Relaxed structures from a DFT study of MoO2Br2 adsorbed on Mo(321) precovered with 10.8 H per nm²

They can include metastable forms and reference structures, such as a clean host or a free molecule. Learned potentials proposed many of the starting structures, and made any amorphous part.

A slab (Br2H12Mo67O2), relaxed in rev-vdW-DF2 with the first 30 atoms held:
83
Lattice="9.9571 0 0 -1.9914 11.1768 0 0 0 25" pbc="T T F"
Mo 0 0 6
Mo 7.966 1.863 6
Mo 5.974 3.726 6
Mo 3.983 5.588 6
Mo 1.991 7.451 6
Mo 0 9.314 6
Mo 2.987 0.532 6.841
Mo 0.996 2.395 6.841
Mo 8.961 4.258 6.841
Mo 6.97 6.121 6.841
Mo 4.978 7.983 6.841
Mo 2.987 9.846 6.841
Mo 5.974 1.065 7.683
Mo 3.983 2.927 7.683
Mo 1.991 4.79 7.683
Mo 0 6.653 7.683
Mo 7.966 8.516 7.683
Mo 5.974 10.379 7.683
Mo 8.961 1.597 8.525
Mo 6.97 3.46 8.525
Mo 4.978 5.322 8.525
Mo 2.987 7.185 8.525
Mo 0.996 9.048 8.525
Mo -0.996 10.911 8.525
Mo 3.983 0.266 9.366
Mo 1.991 2.129 9.366
Mo 0 3.992 9.366
Mo 7.966 5.854 9.366
Mo 5.974 7.717 9.366
Mo 3.983 9.58 9.366
Mo 6.992 0.796 10.212
Mo 5 2.651 10.191
Mo 2.981 4.527 10.19
Mo 0.996 6.394 10.227
Mo -0.98 8.258 10.213
Mo 6.992 10.123 10.214
Mo 0.033 1.305 11.047
Mo 3.999 6.896 11.027
Mo 8.011 3.2 11.077
Mo 6.021 5.048 11.063
Mo 2.028 8.734 11.079
Mo 0.047 10.624 11.059
Mo 2.959 1.841 11.908
Mo 1.025 3.73 11.901
Mo -0.989 5.596 11.884
Mo 7.02 7.448 11.859
Mo 4.988 9.3 11.888
Mo 3.015 11.154 11.884
Mo 3.983 4.18 12.65
Mo 5.958 2.341 12.719
Mo 7.988 9.788 12.741
Mo 7.982 0.495 12.75
Mo 0.013 7.924 12.772
Mo 1.988 6.022 12.861
Mo 8.971 3.003 13.481
Mo 4.983 6.684 13.457
Mo 0.998 10.353 13.53
Mo 1.043 1.058 13.551
Mo 6.91 4.774 13.643
Mo 2.994 8.535 13.601
H 9.139 1.211 14.145
H 7.137 2.943 14.179
Mo 7.89 7.193 14.308
H 1.081 8.616 14.324
Mo 5.957 9.016 14.343
H -0.811 10.487 14.304
Mo 3.921 10.914 14.302
Mo 4.068 1.641 14.371
Mo 1.856 3.364 14.441
Mo -0.121 5.326 14.391
O 3.19 6.711 14.61
H 5.8 10.947 14.633
Mo 3.919 4.854 15.034
H 2.062 10.991 15.008
H 5.984 7.298 15.061
H 4.17 9.226 15.194
H 1.085 1.838 15.257
H 7.573 8.792 15.289
H 5.572 1.182 15.451
H -0.91 6.512 15.604
O 3.547 2.985 15.709
Br 6.228 4.69 16.285
Br 1.186 4.814 16.563

A slab (Br2H12Mo67O2), relaxed in rev-vdW-DF2 with the first 30 atoms held:
83
Lattice="9.9571 0 0 -1.9914 11.1768 0 0 0 25" pbc="T T F"
Mo 0 0 6
Mo 7.966 1.863 6
Mo 5.974 3.726 6
Mo 3.983 5.588 6
Mo 1.991 7.451 6
Mo 0 9.314 6
Mo 2.987 0.532 6.841
Mo 0.996 2.395 6.841
Mo 8.961 4.258 6.841
Mo 6.97 6.121 6.841
Mo 4.978 7.983 6.841
Mo 2.987 9.846 6.841
Mo 5.974 1.065 7.683
Mo 3.983 2.927 7.683
Mo 1.991 4.79 7.683
Mo 0 6.653 7.683
Mo 7.966 8.516 7.683
Mo 5.974 10.379 7.683
Mo 8.961 1.597 8.525
Mo 6.97 3.46 8.525
Mo 4.978 5.322 8.525
Mo 2.987 7.185 8.525
Mo 0.996 9.048 8.525
Mo -0.996 10.911 8.525
Mo 3.983 0.266 9.366
Mo 1.991 2.129 9.366
Mo 0 3.992 9.366
Mo 7.966 5.854 9.366
Mo 5.974 7.717 9.366
Mo 3.983 9.58 9.366
Mo 6.988 0.805 10.209
Mo 4.995 2.648 10.193
Mo 2.978 4.53 10.186
Mo 1.011 6.39 10.242
Mo -0.979 8.253 10.219
Mo 6.993 10.124 10.204
Mo 0.03 1.304 11.049
Mo 8 3.189 11.038
Mo 6.024 5.046 11.056
Mo 4.016 6.901 11.053
Mo 2.026 8.733 11.081
Mo 0.043 10.622 11.058
Mo 2.952 1.84 11.915
Mo 1.018 3.71 11.912
Mo -0.982 5.583 11.913
Mo 7.03 7.453 11.855
Mo 4.989 9.313 11.854
Mo 3.018 11.165 11.882
Mo 3.971 4.18 12.63
Mo 5.968 2.346 12.732
Mo 7.974 0.488 12.751
Mo -0.004 7.938 12.771
Mo 7.997 9.771 12.764
Mo 1.975 6.014 12.887
Mo 8.947 2.949 13.493
Mo 5.019 6.705 13.452
Mo 1.003 10.355 13.53
Mo 1.059 1.019 13.56
Mo 6.928 4.787 13.586
Mo 3.01 8.577 13.578
H 9.157 1.179 14.162
H 7.115 2.991 14.236
Mo 7.818 7.169 14.345
H 1.119 8.603 14.295
Mo 5.988 9.037 14.291
H -0.833 10.449 14.323
Mo 3.925 10.924 14.313
Mo 4.075 1.653 14.368
Mo -0.105 5.343 14.368
Mo 1.82 3.344 14.516
O 3.249 6.773 14.553
H 5.761 10.983 14.696
H -0.136 3.493 15.047
Mo 3.845 4.858 14.986
H 2.052 11.003 15.008
H 4.191 9.235 15.181
H 1.276 1.716 15.3
H 5.557 1.187 15.467
H -0.827 6.599 15.553
H 7.199 8.408 15.611
O 3.577 2.998 15.722
Br 6.281 5.268 16.17
Br 1.51 5.146 16.534

A slab (Br2H12Mo67O2), relaxed in rev-vdW-DF2 with the first 30 atoms held:
83
Lattice="9.9571 0 0 -1.9914 11.1768 0 0 0 25" pbc="T T F"
Mo 0 0 6
Mo 7.966 1.863 6
Mo 5.974 3.726 6
Mo 3.983 5.588 6
Mo 1.991 7.451 6
Mo 0 9.314 6
Mo 2.987 0.532 6.841
Mo 0.996 2.395 6.841
Mo 8.961 4.258 6.841
Mo 6.97 6.121 6.841
Mo 4.978 7.983 6.841
Mo 2.987 9.846 6.841
Mo 5.974 1.065 7.683
Mo 3.983 2.927 7.683
Mo 1.991 4.79 7.683
Mo 0 6.653 7.683
Mo 7.966 8.516 7.683
Mo 5.974 10.379 7.683
Mo 8.961 1.597 8.525
Mo 6.97 3.46 8.525
Mo 4.978 5.322 8.525
Mo 2.987 7.185 8.525
Mo 0.996 9.048 8.525
Mo -0.996 10.911 8.525
Mo 3.983 0.266 9.366
Mo 1.991 2.129 9.366
Mo 0 3.992 9.366
Mo 7.966 5.854 9.366
Mo 5.974 7.717 9.366
Mo 3.983 9.58 9.366
Mo 6.99 0.805 10.209
Mo 4.998 2.649 10.189
Mo 2.979 4.527 10.183
Mo 1.009 6.39 10.24
Mo -0.977 8.253 10.222
Mo 6.993 10.124 10.206
Mo 8.002 3.19 11.044
Mo 4.014 6.9 11.047
Mo 0.027 1.31 11.059
Mo 6.022 5.048 11.052
Mo 2.023 8.736 11.081
Mo 0.044 10.62 11.064
Mo 2.95 1.836 11.905
Mo 1.012 3.712 11.905
Mo -0.979 5.581 11.911
Mo 7.03 7.455 11.858
Mo 4.989 9.314 11.855
Mo 3.018 11.165 11.884
Mo 3.978 4.181 12.626
Mo 5.96 2.342 12.72
Mo 7.985 0.493 12.759
Mo -0.001 7.924 12.784
Mo 7.998 9.775 12.769
Mo 1.991 6.021 12.869
Mo 5.01 6.712 13.448
Mo 0.994 10.354 13.531
Mo 1.054 1.046 13.573
Mo 8.972 2.979 13.553
Mo 6.894 4.799 13.574
Mo 3.006 8.575 13.58
H 9.156 1.175 14.182
H 7.096 2.971 14.176
Mo 7.811 7.165 14.345
H 1.113 8.602 14.303
Mo 5.985 9.036 14.295
H -0.828 10.467 14.334
Mo 3.929 10.922 14.31
Mo 4.077 1.638 14.376
Mo 1.885 3.362 14.438
Mo -0.147 5.284 14.38
O 3.234 6.774 14.564
H 5.768 10.986 14.686
Mo 3.869 4.881 14.996
H 2.055 10.994 15.006
H 9.041 3.742 15.234
H 4.193 9.238 15.191
H 1.148 1.823 15.277
H 5.563 1.179 15.471
H -0.906 6.495 15.589
H 7.176 8.385 15.622
O 3.612 3.002 15.704
Br 6.265 5.174 16.195
Br 1.467 5.032 16.493

A slab (Br2H12Mo67O2), relaxed in rev-vdW-DF2 with the first 30 atoms held:
83
Lattice="9.9571 0 0 -1.9914 11.1768 0 0 0 25" pbc="T T F"
Mo 0 0 6
Mo 7.966 1.863 6
Mo 5.974 3.726 6
Mo 3.983 5.588 6
Mo 1.991 7.451 6
Mo 0 9.314 6
Mo 2.987 0.532 6.841
Mo 0.996 2.395 6.841
Mo 8.961 4.258 6.841
Mo 6.97 6.121 6.841
Mo 4.978 7.983 6.841
Mo 2.987 9.846 6.841
Mo 5.974 1.065 7.683
Mo 3.983 2.927 7.683
Mo 1.991 4.79 7.683
Mo 0 6.653 7.683
Mo 7.966 8.516 7.683
Mo 5.974 10.379 7.683
Mo 8.961 1.597 8.525
Mo 6.97 3.46 8.525
Mo 4.978 5.322 8.525
Mo 2.987 7.185 8.525
Mo 0.996 9.048 8.525
Mo -0.996 10.911 8.525
Mo 3.983 0.266 9.366
Mo 1.991 2.129 9.366
Mo 0 3.992 9.366
Mo 7.966 5.854 9.366
Mo 5.974 7.717 9.366
Mo 3.983 9.58 9.366
Mo 6.989 0.798 10.199
Mo 4.983 2.662 10.204
Mo 3.001 4.541 10.212
Mo 1.01 6.398 10.217
Mo -0.973 8.252 10.216
Mo 6.986 10.109 10.202
Mo 0.031 1.304 11.038
Mo 7.999 3.181 11.049
Mo 0.038 10.612 11.037
Mo 6.02 5.054 11.082
Mo 4.02 6.901 11.087
Mo 2.028 8.747 11.075
Mo 2.978 1.869 11.908
Mo 1.016 3.719 11.882
Mo -0.958 5.572 11.881
Mo 7.016 7.444 11.896
Mo 5.001 9.313 11.879
Mo 2.99 11.161 11.877
Mo 7.967 0.464 12.731
Mo 5.953 2.296 12.719
Mo 4.033 4.182 12.733
Mo 7.989 9.815 12.733
Mo 2.004 6.031 12.822
Mo 0.022 7.938 12.803
Mo 1.022 0.967 13.511
Mo 8.912 2.908 13.493
Mo 1.072 10.407 13.536
Mo 6.936 4.763 13.562
Mo 4.973 6.719 13.561
Mo 3.02 8.532 13.561
H 9.08 1.113 14.184
Mo 7.892 7.21 14.226
H 7.121 2.994 14.265
H 1.212 8.662 14.284
Mo 5.898 9.044 14.329
H -0.781 10.407 14.274
Mo 3.959 10.973 14.335
Mo 4.003 1.706 14.399
Mo 1.75 3.268 14.36
Mo 0.006 5.267 14.424
O 5.079 4.932 14.535
H -0.154 7.189 14.584
H -0.073 3.523 15.121
H 8.103 5.459 15.066
H 2.038 11.047 15.064
H 1.332 1.671 15.236
Mo 3.19 5.342 15.168
H 5.569 1.302 15.418
H 7.265 8.444 15.502
H 5.317 10.406 15.518
O 3.343 3.347 15.59
Br 4.033 7.701 16.067
Br 1.163 5.84 16.749

A slab (Br2H12Mo67O2), relaxed in rev-vdW-DF2 with the first 30 atoms held:
83
Lattice="9.9571 0 0 -1.9914 11.1768 0 0 0 25" pbc="T T F"
Mo 0 0 6
Mo 7.966 1.863 6
Mo 5.974 3.726 6
Mo 3.983 5.588 6
Mo 1.991 7.451 6
Mo 0 9.314 6
Mo 2.987 0.532 6.841
Mo 0.996 2.395 6.841
Mo 8.961 4.258 6.841
Mo 6.97 6.121 6.841
Mo 4.978 7.983 6.841
Mo 2.987 9.846 6.841
Mo 5.974 1.065 7.683
Mo 3.983 2.927 7.683
Mo 1.991 4.79 7.683
Mo 0 6.653 7.683
Mo 7.966 8.516 7.683
Mo 5.974 10.379 7.683
Mo 8.961 1.597 8.525
Mo 6.97 3.46 8.525
Mo 4.978 5.322 8.525
Mo 2.987 7.185 8.525
Mo 0.996 9.048 8.525
Mo -0.996 10.911 8.525
Mo 3.983 0.266 9.366
Mo 1.991 2.129 9.366
Mo 0 3.992 9.366
Mo 7.966 5.854 9.366
Mo 5.974 7.717 9.366
Mo 3.983 9.58 9.366
Mo 6.974 0.806 10.198
Mo 4.995 2.665 10.226
Mo 3.006 4.53 10.215
Mo 1.012 6.395 10.191
Mo -0.98 8.249 10.216
Mo 6.994 10.108 10.196
Mo 2.025 8.77 11.049
Mo 0.04 10.63 11.034
Mo 0.036 1.334 11.083
Mo 7.996 3.178 11.072
Mo 6.008 5.03 11.063
Mo 4.029 6.889 11.059
Mo 4.991 0.004 11.897
Mo 3.033 1.854 11.888
Mo 1.044 3.731 11.866
Mo -0.971 5.568 11.88
Mo 6.973 7.452 11.896
Mo 4.984 9.288 11.883
Mo 7.959 0.436 12.679
Mo 2.015 6.085 12.747
Mo 0.015 7.925 12.718
Mo 7.952 9.806 12.74
Mo 5.999 2.349 12.831
Mo 3.992 4.196 12.793
Mo 0.977 1.098 13.511
Mo 2.963 8.485 13.502
Mo 9.001 2.968 13.569
Mo 6.983 4.829 13.563
Mo 5.001 6.641 13.552
Mo 0.985 10.393 13.552
H -0.863 10.486 14.183
Mo 1.967 3.5 14.295
H 5.072 4.88 14.31
Mo 0.036 5.357 14.322
H 3.131 6.739 14.288
H 1.136 8.634 14.276
Mo 3.918 10.847 14.266
Mo 3.784 1.528 14.383
Mo 7.932 7.097 14.357
Mo 5.98 9.041 14.413
H 7.863 9.011 14.535
O 7.126 3.066 14.631
O -0.289 1.657 15.037
H 4.07 9.091 15.029
H 8.066 5.405 15.135
Mo 7.737 1.212 15.184
H 6.123 7.335 15.206
H 1.055 11.164 15.234
H -0.39 6.953 15.287
H 1.247 4.653 15.602
H 2.826 2.483 15.659
Br 5.427 1.099 16.468
Br 6.5 10.381 16.668

A slab (Br2H12Mo67O2), relaxed in rev-vdW-DF2 with the first 30 atoms held:
83
Lattice="9.9571 0 0 -1.9914 11.1768 0 0 0 27.5" pbc="T T F"
Mo 0 0 6
Mo 7.966 1.863 6
Mo 5.974 3.726 6
Mo 3.983 5.588 6
Mo 1.991 7.451 6
Mo 0 9.314 6
Mo 2.987 0.532 6.841
Mo 0.996 2.395 6.841
Mo 8.961 4.258 6.841
Mo 6.97 6.121 6.841
Mo 4.978 7.983 6.841
Mo 2.987 9.846 6.841
Mo 5.974 1.065 7.683
Mo 3.983 2.927 7.683
Mo 1.991 4.79 7.683
Mo 0 6.653 7.683
Mo 7.966 8.516 7.683
Mo 5.974 10.379 7.683
Mo 8.961 1.597 8.525
Mo 6.97 3.46 8.525
Mo 4.978 5.322 8.525
Mo 2.987 7.185 8.525
Mo 0.996 9.048 8.525
Mo -0.996 10.911 8.525
Mo 3.983 0.266 9.366
Mo 1.991 2.129 9.366
Mo 0 3.992 9.366
Mo 7.966 5.854 9.366
Mo 5.974 7.717 9.366
Mo 3.983 9.58 9.366
Mo 6.981 0.802 10.214
Mo 4.99 2.664 10.215
Mo 2.998 4.527 10.216
Mo 1.007 6.391 10.217
Mo -0.985 8.253 10.216
Mo 6.981 10.116 10.215
Mo 0.032 1.316 11.066
Mo 7.997 3.181 11.065
Mo 6.005 5.045 11.065
Mo 4.013 6.906 11.066
Mo 2.021 8.77 11.067
Mo 0.032 10.631 11.065
Mo 2.988 1.859 11.876
Mo 0.996 3.723 11.874
Mo -0.994 5.585 11.876
Mo 6.97 7.447 11.877
Mo 4.977 9.31 11.874
Mo 2.984 11.174 11.877
Mo 7.923 0.461 12.771
Mo 5.932 2.328 12.766
Mo 3.943 4.189 12.768
Mo 1.951 6.05 12.774
Mo -0.041 7.913 12.775
Mo 7.921 9.775 12.767
Mo 0.982 1.102 13.502
Mo 8.947 2.959 13.505
Mo 6.956 4.821 13.505
Mo 4.966 6.684 13.506
Mo 2.979 8.548 13.505
Mo 0.987 10.412 13.52
H -0.894 10.483 14.218
H 9.082 1.182 14.258
Mo 3.92 1.568 14.333
H 7.092 3.045 14.256
Mo 1.921 3.425 14.33
H 5.101 4.909 14.259
Mo -0.071 5.286 14.331
H 3.109 6.772 14.26
Mo 7.897 7.153 14.334
H 1.122 8.628 14.258
Mo 5.905 9.014 14.331
Mo 3.926 10.885 14.327
H 5.116 0.83 15.615
H 3.094 2.67 15.624
H 1.039 4.461 15.637
H -0.963 6.309 15.633
H 7.012 8.2 15.633
H 5.032 10.061 15.636
Br 0.243 10.948 17.052
O -0.926 7.983 18.104
Mo -0.019 9.251 18.758
O 1.503 8.638 19.163
Br -1.111 10.127 20.71
